Relaxed structures: amorphous Ni84N16

A learned potential made each cell by melting and quenching, and DFT then relaxed it at 0 K.

A cell of the glass, with its volume free (16 N and 84 Ni atoms), relaxed in r2SCAN:
100
Lattice="10.1197 0 0 0 10.1197 0 0 0 10.1197" pbc="T T T"
Ni 1.773 4.574 0.018
Ni 3.4 0.298 0.198
Ni 7.77 4.559 0.219
Ni 3.759 7.948 0.173
Ni 5.243 3.945 0.446
Ni 9.836 7.39 0.517
Ni 1.537 8.922 0.522
Ni 5.801 6.628 0.622
Ni 3.012 2.556 0.943
Ni 7.542 8.605 0.858
Ni 7.757 2.108 0.951
N 7.828 0.278 1.123
Ni 9.571 10.064 1.24
N 6.71 3.64 1.503
Ni 10.024 4.92 1.462
Ni 1.845 6.654 1.454
Ni 5.316 9.611 1.506
Ni 8.062 6.419 1.689
N 4.758 7.764 1.718
Ni 1.688 0.603 1.997
Ni 0.022 2.331 1.999
Ni 3.163 8.848 2.318
Ni 2.419 4.497 2.462
Ni 6.083 5.038 2.548
Ni 6.017 2.29 2.59
Ni 8.195 3.794 2.626
Ni 0.717 8.509 2.632
N 3.262 2.926 2.749
Ni 3.853 1.205 2.826
Ni 6.266 7.556 2.816
Ni 7.352 0.011 2.904
Ni 4.098 6.481 2.919
N 5.549 0.523 3.114
N 9.48 4.888 3.236
N 2.274 6.156 3.228
Ni 8.604 8.14 3.395
Ni 0.405 6.324 3.537
Ni 9.889 0.22 3.639
Ni 1.892 2.384 3.796
N 0.047 2.072 3.876
Ni 8.12 5.824 4.023
Ni 8.325 1.945 4.138
Ni 4.221 3.665 4.145
Ni 2.373 7.724 4.241
Ni 4.503 9.459 4.228
Ni 2.067 10.055 4.265
Ni 6.763 3.741 4.621
Ni 10.017 3.812 4.695
Ni 6.084 1.104 4.849
Ni 5.846 6.014 4.787
Ni 2.387 5.392 4.945
Ni 6.581 8.462 4.89
Ni 0.236 8.31 5.026
N 5.307 4.394 5.407
Ni 3.66 1.356 5.5
Ni 4.221 7.485 5.538
Ni 0.545 1.454 5.6
Ni 8.471 9.898 5.604
N 7.645 1.377 5.771
Ni 8.348 7.35 5.782
Ni 0.084 5.869 5.956
N 1.194 4.449 6.081
Ni 2.589 3.276 6.181
Ni 2.964 9.449 6.299
Ni 8.167 2.976 6.405
Ni 5.327 2.948 6.566
Ni 5.313 9.327 6.579
Ni 4.214 5.196 6.67
Ni 1.896 7.414 6.679
Ni 0.548 9.553 6.896
Ni 6.227 7.051 7.034
Ni 6.704 0.937 7.286
Ni 0.186 3.508 7.338
N 8.034 6.99 7.528
Ni 1.902 1.454 7.601
Ni 8.267 5.119 7.553
Ni 1.912 5.191 7.662
Ni 7.8 8.881 7.742
Ni 9.264 1.203 7.814
Ni 9.875 7.361 7.781
Ni 3.985 7.786 7.935
Ni 4.197 0.726 7.989
N 4.91 6.229 7.988
N 5.469 2.106 8.228
Ni 3.8 3.149 8.471
Ni 2.231 9.314 8.509
N 0.482 2.161 8.557
Ni 7.151 2.913 8.63
Ni 6.145 5.154 8.681
Ni 5.669 9.147 9.109
Ni 9.831 9.29 9.104
Ni 9.939 5.441 9.195
Ni 1.731 7.034 9.153
Ni 3.784 5.656 9.296
Ni 7.671 0.405 9.436
Ni 7.824 6.872 9.355
Ni 9.667 3.126 9.776
Ni 1.076 1.116 9.907
Ni 5.454 1.518 9.977
N 3.481 3.996 10.047

A cell of the glass, with its volume free (16 N and 84 Ni atoms), relaxed in r2SCAN:
100
Lattice="10.0953 0 0 0 10.0953 0 0 0 10.0953" pbc="T T T"
Ni 2.113 9.435 0.019
Ni 6.535 5.328 0.064
Ni 8.462 6.736 0.063
Ni 6.211 8.042 0.063
Ni 9.385 0.327 0.182
N 0.174 1.952 0.294
N 4.742 5.236 0.375
Ni 2.909 5.087 0.491
Ni 1.103 3.542 0.631
Ni 8.817 4.539 0.627
N 5.525 9.811 0.842
Ni 5.517 1.634 1.023
Ni 0.78 6.296 1.079
Ni 4.701 6.725 1.416
Ni 8.299 8.627 1.443
Ni 1.527 1.212 1.453
Ni 2.575 7.761 1.562
Ni 3.855 9.906 1.607
Ni 9.371 2.362 1.852
Ni 7.19 3.322 1.925
N 1.653 4.802 1.896
Ni 0.547 9.006 1.929
Ni 3.616 2.388 2.079
Ni 5.053 4.335 2.072
Ni 7.571 0.833 2.188
Ni 7.463 5.733 2.318
Ni 5.893 8.72 2.331
Ni 10.015 4.593 2.623
Ni 9.505 6.964 2.838
Ni 2.883 5.74 2.879
N 7.502 9.274 3.035
N 2.335 1.645 3.141
Ni 1.925 3.459 3.287
Ni 5.655 2.067 3.361
Ni 3.945 8.044 3.458
Ni 2.558 9.937 3.578
Ni 0.491 1.245 3.715
Ni 5.386 6.222 3.696
N 0.791 9.452 3.743
Ni 8.093 2.333 3.95
Ni 1.503 7.71 3.863
Ni 9.097 9.361 3.96
Ni 7.456 7.675 4.056
N 7.174 5.871 4.198
Ni 6.537 4.136 4.317
Ni 6.669 0.032 4.539
Ni 4.067 4.219 4.488
Ni 8.81 5.15 4.494
Ni 3.47 1.845 4.639
Ni 10.08 3.271 4.717
Ni 1.197 5.418 4.665
N 5.163 1.067 4.822
N 4.532 7.262 4.971
Ni 9.752 7.212 5.405
Ni 0.977 9.727 5.597
Ni 8.743 0.948 5.682
N 1.582 6.917 5.652
Ni 2.034 3.541 5.776
N 5.387 4.095 5.818
Ni 3.084 8.048 5.761
Ni 5.822 8.158 5.823
Ni 6.062 2.247 5.884
Ni 7.484 6.21 6.087
Ni 4.489 0.106 6.182
Ni 4.895 5.925 6.217
Ni 8.291 3.356 6.277
Ni 8.113 8.795 6.316
Ni 0.343 2.181 6.79
Ni 0.112 4.755 6.769
Ni 2.459 5.698 6.942
Ni 4.043 3.731 7.002
Ni 2.829 1.687 7.126
N 1.244 0.629 7.162
Ni 1.129 7.599 7.308
Ni 6.316 4.199 7.479
Ni 6.319 9.634 7.634
Ni 9.074 7.041 7.74
Ni 2.551 9.507 7.651
Ni 9.889 9.682 7.709
Ni 4.456 7.904 7.809
Ni 7.972 1.318 7.889
N 7.898 3.192 8.073
Ni 6.644 6.925 8.131
Ni 5.309 1.731 8.219
Ni 2.08 3.723 8.436
Ni 8.282 5.015 8.387
N 3.701 2.678 8.473
Ni 4.479 5.694 8.662
Ni 9.583 3.04 8.947
Ni 8.119 8.772 8.883
Ni 1.122 1.242 8.956
Ni 0.486 5.524 8.977
N 3.268 8.564 9
Ni 2.419 7.011 9.263
Ni 4.576 9.78 9.33
Ni 7.107 2.845 9.675
Ni 0.2 8.127 9.662
Ni 4.734 3.534 9.767
Ni 6.961 0.334 9.894
Ni 3.261 1.656 9.895

A cell of the glass, with its volume free (16 N and 84 Ni atoms), relaxed in r2SCAN:
100
Lattice="10.1029 0 0 0 10.1029 0 0 0 10.1029" pbc="T T T"
Ni 1.666 8.055 0.119
Ni 1.858 4.126 0.369
Ni 4.525 3.144 0.739
Ni 4.113 7.629 0.767
N 10.03 7.871 0.827
Ni 1.286 0.258 0.942
Ni 6.705 1.879 0.878
Ni 8.249 7.201 0.926
Ni 6.822 4.28 1.044
Ni 9.431 4.242 1.121
Ni 5.178 0.228 1.187
Ni 8.987 1.436 1.219
N 0.804 5.34 1.304
N 3.525 4.529 1.405
N 6.682 6.111 1.472
Ni 7.405 9.521 1.499
Ni 3.238 1.263 2.024
Ni 1.117 2.437 2.039
Ni 2.477 5.985 1.973
Ni 4.964 5.428 2.163
Ni 2.713 8.826 2.248
N 9.487 2.84 2.32
Ni 9.857 9.119 2.282
Ni 0.165 6.654 2.433
Ni 6.007 7.593 2.371
Ni 5.331 2.113 2.813
Ni 7.801 5.721 2.879
Ni 3.285 3.57 2.963
N 6.641 9.111 3.231
N 3.113 0.085 3.377
Ni 4.828 9.586 3.414
Ni 7.252 0.73 3.53
Ni 1.366 0.435 3.605
Ni 9.418 1.55 3.557
Ni 3.9 7.131 3.59
Ni 9.472 4.111 3.658
Ni 8.041 7.955 3.703
Ni 6.352 4.119 3.813
N 9.891 7.942 3.79
N 6.577 2.347 4.097
Ni 1.779 5.425 4.179
Ni 1.605 7.936 4.291
Ni 1.461 2.89 4.507
Ni 3.418 1.421 4.596
Ni 4.193 4.93 4.746
Ni 9.821 6.409 4.823
N 3.205 3.32 4.93
Ni 9.626 9.428 4.852
Ni 5.966 6.518 4.95
Ni 6.344 8.98 5.128
Ni 5.693 1.293 5.316
Ni 7.947 2.743 5.269
Ni 7.931 5.274 5.319
Ni 10.1 1.473 5.688
N 2.457 8.45 5.837
Ni 4.074 9.298 5.831
Ni 3.266 6.837 5.918
Ni 10.04 4.04 6.015
Ni 1.761 0.038 6.074
Ni 7.828 0.441 6.15
Ni 5.998 4.215 6.206
Ni 8.055 7.75 6.172
Ni 2.373 4.439 6.306
Ni 4.194 2.767 6.444
Ni 1.083 7.91 6.92
Ni 5.522 7.756 7.049
N 0.897 5.039 7.231
Ni 1.571 2.174 7.317
Ni 5.792 10.044 7.345
Ni 6.551 2.197 7.406
Ni 8.039 4.062 7.368
Ni 4.472 5.483 7.428
Ni 9.527 6.124 7.393
N 9.38 7.954 7.4
Ni 9.616 9.752 7.414
Ni 9 2.015 7.518
Ni 6.814 5.995 7.48
Ni 3.556 0.743 7.635
Ni 3.481 8.207 8.165
Ni 2.08 6.005 8.26
Ni 3.395 3.51 8.486
Ni 0.126 4.047 8.608
Ni 7.96 7.838 8.591
Ni 1.561 9.948 8.577
Ni 5.88 4 8.848
Ni 7.648 0.612 8.967
N 1.628 2.952 8.993
Ni 5.17 1.469 9.177
Ni 8.123 5.306 9.33
Ni 0.226 1.675 9.392
Ni 5.763 8.862 9.422
Ni 8.099 2.957 9.494
N 3.031 7.032 9.481
Ni 3.918 5.405 9.847
Ni 6.087 6.434 9.841
N 7.541 9.113 9.843
Ni 2.689 1.787 9.884
Ni 0.157 6.184 9.935
Ni 9.46 9.374 9.936
Ni 3.475 9.746 9.958

A cell of the glass, with its volume free (16 N and 84 Ni atoms), relaxed in r2SCAN:
100
Lattice="10.0859 0 0 0 10.0859 0 0 0 10.0859" pbc="T T T"
Ni 6.488 0.821 0.007
Ni 7.34 4.892 0.324
Ni 5.651 6.756 0.315
Ni 2.765 2.962 0.599
N 5.54 4.928 0.658
N 9.155 7.811 0.706
Ni 0.296 0.818 0.751
Ni 5.703 3.072 0.815
Ni 3.803 5.106 1.142
Ni 4.011 8.613 1.098
Ni 4.32 0.939 1.152
N 7.209 1.937 1.29
Ni 1.384 4.981 1.486
Ni 6.345 9.167 1.613
Ni 0.029 2.978 1.666
Ni 9.187 5.35 1.789
Ni 1.955 7.427 1.774
Ni 2.17 0.138 1.917
Ni 0.027 8.804 1.892
Ni 8.321 0.595 1.968
N 2.979 1.81 1.966
Ni 7.974 7.338 2.013
Ni 7.804 3.415 2.185
N 2.725 5.919 2.312
Ni 5.902 5.318 2.48
N 5.02 8.464 2.633
Ni 6.142 1.366 2.768
Ni 4.15 2.941 2.882
Ni 4.015 6.995 3.161
Ni 1.867 2.524 3.289
Ni 4.2 9.861 3.393
Ni 0.313 0.611 3.451
N 10.067 2.451 3.486
Ni 10.06 6.87 3.657
Ni 1.847 8.677 3.748
Ni 10.011 4.324 3.772
Ni 6.455 8.04 3.751
Ni 2.11 5.424 3.934
Ni 7.874 5.462 3.908
N 8.252 7.326 3.909
Ni 8.758 9.086 4.026
Ni 8.385 1.833 4.092
Ni 6.282 3.468 4.095
N 2.981 3.788 4.085
N 6.021 5.344 4.38
N 6.571 1.726 4.544
Ni 4.302 4.765 4.824
Ni 2.296 0.637 5.059
Ni 4.768 1.587 5.058
Ni 6.746 0.024 5.193
Ni 0.276 2.45 5.335
Ni 5.306 6.831 5.488
Ni 2.829 7.159 5.546
N 5.866 8.555 5.51
N 2.279 8.93 5.538
Ni 2.655 3.066 5.693
Ni 0.516 8.346 5.725
Ni 0.75 5.813 5.771
Ni 8.569 6.91 5.763
Ni 8.929 4.305 5.907
Ni 4.212 9.221 5.854
Ni 9.333 0.306 6.128
Ni 6.608 4.809 6.061
Ni 7.238 2.241 6.22
Ni 4.841 3.28 6.879
Ni 7.067 8.456 6.884
Ni 3.024 5.249 7.025
Ni 3.531 1.191 7.095
Ni 1.272 1.597 7.164
Ni 0.819 4.011 7.268
Ni 5.693 0.515 7.448
Ni 2.009 9.363 7.38
Ni 9.157 2.414 7.593
N 8.137 7.099 7.622
Ni 4.232 7.344 7.676
N 6.116 4.34 7.79
Ni 9.631 5.984 7.835
Ni 1.626 7.042 7.765
Ni 9.443 8.439 7.803
Ni 6.443 6.28 7.936
Ni 7.876 0.451 8.075
Ni 7.968 4.386 8.111
Ni 2.824 3.145 8.187
Ni 6.598 2.595 8.446
Ni 0.06 0.391 8.622
Ni 3.999 9.574 8.849
Ni 4.701 4.627 8.983
Ni 4.513 1.889 9.103
Ni 1.881 4.986 9.2
Ni 6.251 8.743 9.153
Ni 2.309 0.981 9.349
Ni 0.738 2.687 9.365
N 4.582 7.925 9.415
Ni 8.089 7.013 9.539
Ni 3.003 6.967 9.694
Ni 9.632 4.556 9.769
Ni 1.58 8.918 9.862
Ni 8.468 2.317 9.999
Ni 0.43 6.829 10.06
Ni 8.515 9.353 10.067

A cell of the glass, with its volume free (16 N and 84 Ni atoms), relaxed in r2SCAN:
100
Lattice="10.1384 0 0 0 10.1384 0 0 0 10.1384" pbc="T T T"
Ni 1.335 0.03 0.09
Ni 6.439 2.372 0.081
Ni 2.904 8.287 0.166
Ni 4.502 6.106 0.279
Ni 2.492 2.107 0.49
Ni 4.444 3.685 0.546
Ni 0.504 4.138 0.521
Ni 0.325 7.988 0.667
Ni 6.428 0.147 1.032
Ni 8.872 6.005 0.974
Ni 1.852 6.147 1.13
Ni 8.549 1.397 1.337
Ni 7.978 8.276 1.522
N 6.118 8.593 1.521
Ni 6.439 4.613 1.593
Ni 4.54 1.538 1.766
Ni 8.572 3.647 1.998
Ni 0.608 2.193 2.119
Ni 4.401 9.144 2.068
Ni 2.295 0.418 2.152
Ni 2.368 3.838 2.208
Ni 5.975 6.941 2.223
Ni 10.049 9.84 2.179
Ni 3.963 5.526 2.406
Ni 6.695 2.22 2.487
Ni 1.959 8.218 2.517
Ni 0.161 4.989 2.602
Ni 9.833 7.381 3.029
N 3.881 0.501 3.143
Ni 4.849 3.483 3.073
N 8.778 8.901 3.075
Ni 8.018 5.762 3.187
Ni 7.575 0.134 3.298
Ni 1.914 6.033 3.528
Ni 8.847 2.069 3.781
Ni 2.997 2.02 3.899
N 5.531 7.291 3.943
Ni 3.774 7.486 4.017
Ni 0.748 0.731 4.148
Ni 5.35 1.103 4.16
Ni 0.982 3.445 4.22
Ni 7.089 3.756 4.173
Ni 5.458 5.541 4.239
Ni 2.888 9.698 4.356
Ni 3.145 4.367 4.478
N 8.141 5.094 4.914
Ni 10.099 5.587 4.897
Ni 1.29 7.748 4.889
Ni 9.092 9.08 4.863
N 0.024 2.176 5.1
Ni 8.136 6.889 5.42
Ni 4.896 3.182 5.579
Ni 5.705 7.909 5.602
Ni 9.081 3.663 5.85
N 5.664 1.489 5.951
N 7.607 8.509 6.035
Ni 6.782 0.004 6.055
Ni 9.116 1.156 6.15
Ni 1.572 1.886 6.113
Ni 3.866 6.1 6.07
N 3.577 4.353 6.228
Ni 6.714 5.019 6.22
Ni 3.94 0.796 6.258
Ni 7.108 2.497 6.338
Ni 3.246 8.424 6.278
Ni 1.027 9.659 6.256
Ni 1.794 4.507 6.667
N 10.1 4.958 6.826
N 1.542 7.962 6.777
Ni 0.112 6.824 6.968
Ni 8.827 9.158 7.3
Ni 7.003 7.554 7.608
Ni 4.908 8.924 7.832
Ni 4.107 3.728 7.858
Ni 8.488 5.462 7.85
Ni 5.547 1.655 7.953
N 6.604 5.701 7.961
Ni 2.5 0.054 8.114
N 4.23 0.416 8.115
Ni 0.255 0.842 8.06
Ni 4.94 6.441 8.106
Ni 2.467 6.938 8.062
Ni 10.128 3.707 8.208
Ni 1.984 2.472 8.332
Ni 8.191 1.935 8.439
Ni 6.465 3.912 8.398
Ni 0.705 8.575 8.522
Ni 6.954 9.833 8.715
Ni 2.429 4.781 9.293
Ni 0.286 6.077 9.3
Ni 8.665 7.614 9.29
N 3.294 3.176 9.392
Ni 6.867 6.006 9.786
N 2.888 6.527 9.789
Ni 9.13 9.892 9.816
Ni 4.185 0.221 9.911
N 7.61 0.937 9.902
Ni 8.384 3.978 9.867
Ni 0.06 2.049 9.966
Ni 5.749 8.138 9.974

A cell of the glass, with its volume free (16 N and 84 Ni atoms), relaxed in r2SCAN:
100
Lattice="10.1176 0 0 0 10.1176 0 0 0 10.1176" pbc="T T T"
N 5.6 3.299 0.144
N 4.824 6.793 0.161
N 3.079 9.606 0.201
Ni 10.054 9.775 0.195
Ni 1.386 3.461 0.471
Ni 2.301 6.001 0.516
Ni 6.536 1.652 0.581
Ni 7.183 4.106 0.65
Ni 4.728 5.032 0.59
Ni 4.318 0.545 1.036
Ni 3.964 8.113 1.051
Ni 0.329 7.576 1.245
Ni 6.259 6.971 1.283
Ni 6.332 9.465 1.291
Ni 9.366 3.588 1.545
Ni 1.966 9.469 1.636
Ni 8.439 5.919 1.7
Ni 8.356 0.534 1.812
Ni 4.895 2.985 1.848
Ni 0.554 1.514 1.89
Ni 8.342 8.262 2.006
Ni 2.852 4.263 2.089
Ni 0.647 5.423 2.32
N 2.402 5.986 2.37
N 9.034 2.084 2.489
Ni 2.86 1.863 2.709
Ni 7.347 2.671 2.713
Ni 6.245 4.897 2.698
Ni 4.178 6.28 2.841
N 1.61 0.464 3.061
Ni 5.573 0.974 3.092
Ni 5.231 8.486 3.127
Ni 0.092 9.397 3.099
Ni 1.941 7.463 3.4
Ni 7.096 6.902 3.457
N 4.457 2.468 3.559
Ni 8.543 4.633 3.718
Ni 1.167 3.63 3.792
Ni 9.53 7.112 3.843
Ni 7.375 9.417 3.787
Ni 3.124 9.711 3.805
Ni 9.296 2.281 4.267
Ni 3.643 4.093 4.305
Ni 5.89 3.314 4.496
Ni 1.365 1.238 4.7
Ni 5.483 5.676 4.806
N 9.41 5.623 4.95
Ni 7.162 1.405 5.011
N 2.079 4.652 5.037
Ni 4.007 7.638 5.035
Ni 9.151 0.093 5.145
Ni 3.743 1.777 5.129
Ni 5.202 9.867 5.061
N 2.229 7.443 5.278
Ni 1.145 8.906 5.322
Ni 6.383 7.876 5.377
Ni 0.98 6.132 5.595
Ni 7.84 6.128 5.649
Ni 9.621 4.081 5.939
Ni 1.854 3.237 6.083
N 6.273 2.536 6.232
Ni 9.232 8.044 6.318
Ni 3.184 9.975 6.306
Ni 3.189 5.459 6.38
Ni 7.142 9.719 6.504
Ni 7.115 4.121 6.558
N 10.101 9.687 6.619
Ni 10.072 1.69 6.715
Ni 4.661 3.462 6.727
Ni 5.236 1.122 7.019
Ni 5.717 6.215 7.085
Ni 2.596 7.815 7.068
Ni 5.034 8.601 7.139
Ni 7.597 1.87 7.452
Ni 9.087 5.827 7.599
Ni 2.763 1.783 7.668
N 4.42 5.053 7.719
Ni 7.425 7.728 7.707
Ni 1.307 9.859 7.838
Ni 8.912 9.908 8.072
N 9.213 2.417 8.182
Ni 0.606 3.561 8.217
Ni 1.404 5.971 8.19
Ni 8.352 3.907 8.708
Ni 3.074 4.12 8.666
Ni 5.874 4.341 8.702
Ni 3.838 6.545 8.725
Ni 3.862 9.884 8.692
Ni 9.79 7.766 8.757
Ni 6.454 0.126 8.859
N 1.998 2.693 9.09
Ni 4.681 2.111 9.201
Ni 5.715 8.038 9.316
Ni 7.649 6.2 9.502
Ni 2.015 8.288 9.511
Ni 8.788 1.617 9.747
N 0.875 6.806 9.741
Ni 7.961 8.702 9.903
Ni 2.072 1.075 9.957
Ni 9.878 5.332 9.981
